Relaxed structures: R-3c Al2O3(01-12) on R-3m B(01-12)

1 cell of Al2O3(01-12) on 1 of B(01-12), with [2-1-10] along [2-1-10]; the film is strained by +3.1% and −1.5% in the plane and −0.3% along its normal. The learned potential PET-MAD placed the film on the substrate, for up to three pairs of terminations. DFT then relaxed up to 6 Å on each side of the interface, with the rest of the substrate held and the rest of the film rigid, and the same atoms of each slab alone.

The interface (20 Al, 60 B and 30 O atoms), relaxed in r2SCAN+rVV10:
110
Lattice="4.896 0 0 0 5.0373 0 0 0 48" pbc="T T F"
B 2.45 2.429 7.013
B 1.639 3.79 7.364
B 3.258 3.792 7.36
B 0.881 2.325 7.909
B 4.014 2.328 7.905
B 2.448 1.377 8.352
B 2.449 4.796 8.465
B 0.984 3.832 8.955
B 3.911 3.833 8.953
B 1.583 2.267 9.581
B 3.313 2.269 9.58
B 2.447 3.778 9.963
B 4.895 4.814 10.343
B 0.874 1.282 10.731
B 4.024 1.284 10.729
B 1.443 4.736 11.377
B 3.453 4.736 11.377
B 0 3.766 11.825
B 0 2.107 11.966
B 1.443 1.138 12.414
B 3.453 1.138 12.414
B 0.871 4.613 13.074
B 4.025 4.613 13.074
B 0 1.101 13.445
B 2.448 2.114 13.855
B 1.577 3.64 14.226
B 3.319 3.64 14.226
B 1.005 2.078 14.886
B 3.891 2.078 14.886
B 2.448 1.108 15.335
B 2.448 4.487 15.475
B 1.005 3.517 15.924
B 3.891 3.517 15.924
B 1.577 1.955 16.584
B 3.319 1.955 16.584
B 2.448 3.481 16.955
B 0 4.494 17.364
B 0.871 0.982 17.736
B 4.025 0.982 17.736
B 1.443 4.457 18.396
B 3.453 4.457 18.396
B 0 3.488 18.844
B 0 1.828 18.985
B 1.444 0.857 19.436
B 3.455 0.857 19.438
B 0.873 4.329 20.085
B 4.027 4.332 20.09
B 0.003 0.821 20.467
B 2.458 1.836 20.886
B 1.576 3.365 21.236
B 3.315 3.359 21.238
B 1.013 1.802 21.914
B 3.905 1.795 21.924
B 2.469 0.854 22.381
B 2.441 4.249 22.455
B 0.903 3.275 22.913
B 3.95 3.285 22.91
B 1.54 1.73 23.579
B 3.271 1.809 23.631
B 2.393 3.31 23.867
O 3.638 1.456 25.077
O 2.615 3.924 25.196
Al 1.732 0.726 25.394
Al 4.339 3.174 25.517
O 0.346 4.632 26.134
O 0.861 2.14 26.297
Al 4.267 0.981 26.901
Al 1.869 3.521 26.929
O 2.576 0.258 27.237
O 3.545 2.761 27.27
O 0.127 1.068 28.606
O 1.097 3.611 28.608
Al 1.835 0.35 28.953
Al 4.299 2.859 28.959
O 2.794 1.75 29.663
O 3.334 4.267 29.659
Al 4.295 0.638 30.365
Al 1.838 3.157 30.364
O 0.135 2.423 30.719
O 1.102 4.943 30.719
O 3.549 0.727 32.064
O 2.583 3.247 32.063
Al 4.285 2.512 32.417
Al 1.847 5.031 32.418
O 0.886 1.402 33.122
O 0.351 3.921 33.121
Al 4.286 0.291 33.825
Al 1.847 2.81 33.825
O 3.55 2.077 34.179
O 2.583 4.595 34.179
O 0.135 0.381 35.524
O 1.101 2.899 35.524
Al 4.295 2.165 35.878
Al 1.837 4.684 35.878
O 2.799 1.055 36.581
O 3.334 3.573 36.582
Al 1.838 2.461 37.282
Al 4.294 4.979 37.281
O 0.144 1.725 37.669
O 1.093 4.246 37.669
O 2.589 2.512 38.936
O 3.544 5.031 38.937
Al 4.305 1.809 39.394
Al 1.828 4.327 39.394
O 0.881 0.695 40.171
O 0.357 3.215 40.171
Al 1.993 2.114 40.655
Al 4.141 4.634 40.656
O 3.504 1.254 41.06
O 2.63 3.772 41.06

The strained slab of R-3c Al2O3(01-12) alone (20 Al and 30 O atoms), relaxed in r2SCAN+rVV10:
50
Lattice="4.896 0 0 0 5.0373 0 0 0 30.24" pbc="T T F"
O 3.522 1.531 7.189
O 2.647 4.051 7.189
Al 2.009 0.673 7.59
Al 4.159 3.192 7.59
O 0.898 2.092 8.08
O 0.373 4.612 8.08
Al 4.321 0.983 8.851
Al 1.847 3.502 8.85
O 2.605 0.28 9.31
O 3.562 2.799 9.31
O 0.16 1.064 10.571
O 1.111 3.583 10.571
Al 1.854 0.331 10.968
Al 4.312 2.849 10.968
O 2.817 1.734 11.674
O 3.35 4.253 11.674
Al 4.312 0.62 12.357
Al 1.854 3.139 12.356
O 0.152 2.405 12.71
O 1.119 4.924 12.71
O 3.566 0.709 14.056
O 2.6 3.228 14.055
Al 4.301 2.494 14.409
Al 1.864 5.012 14.41
O 0.903 1.383 15.113
O 0.368 3.902 15.112
Al 4.302 0.273 15.816
Al 1.864 2.791 15.817
O 3.567 2.059 16.171
O 2.6 4.576 16.171
O 0.152 0.362 17.515
O 1.118 2.88 17.516
Al 4.312 2.146 17.87
Al 1.853 4.665 17.869
O 2.816 1.036 18.573
O 3.351 3.555 18.573
Al 1.855 2.442 19.273
Al 4.311 4.961 19.272
O 0.161 1.707 19.661
O 1.11 4.228 19.661
O 2.606 2.493 20.928
O 3.561 5.012 20.928
Al 4.322 1.791 21.386
Al 1.844 4.308 21.386
O 0.898 0.677 22.163
O 0.374 3.196 22.163
Al 2.009 2.096 22.647
Al 4.158 4.615 22.647
O 3.521 1.235 23.052
O 2.646 3.754 23.052
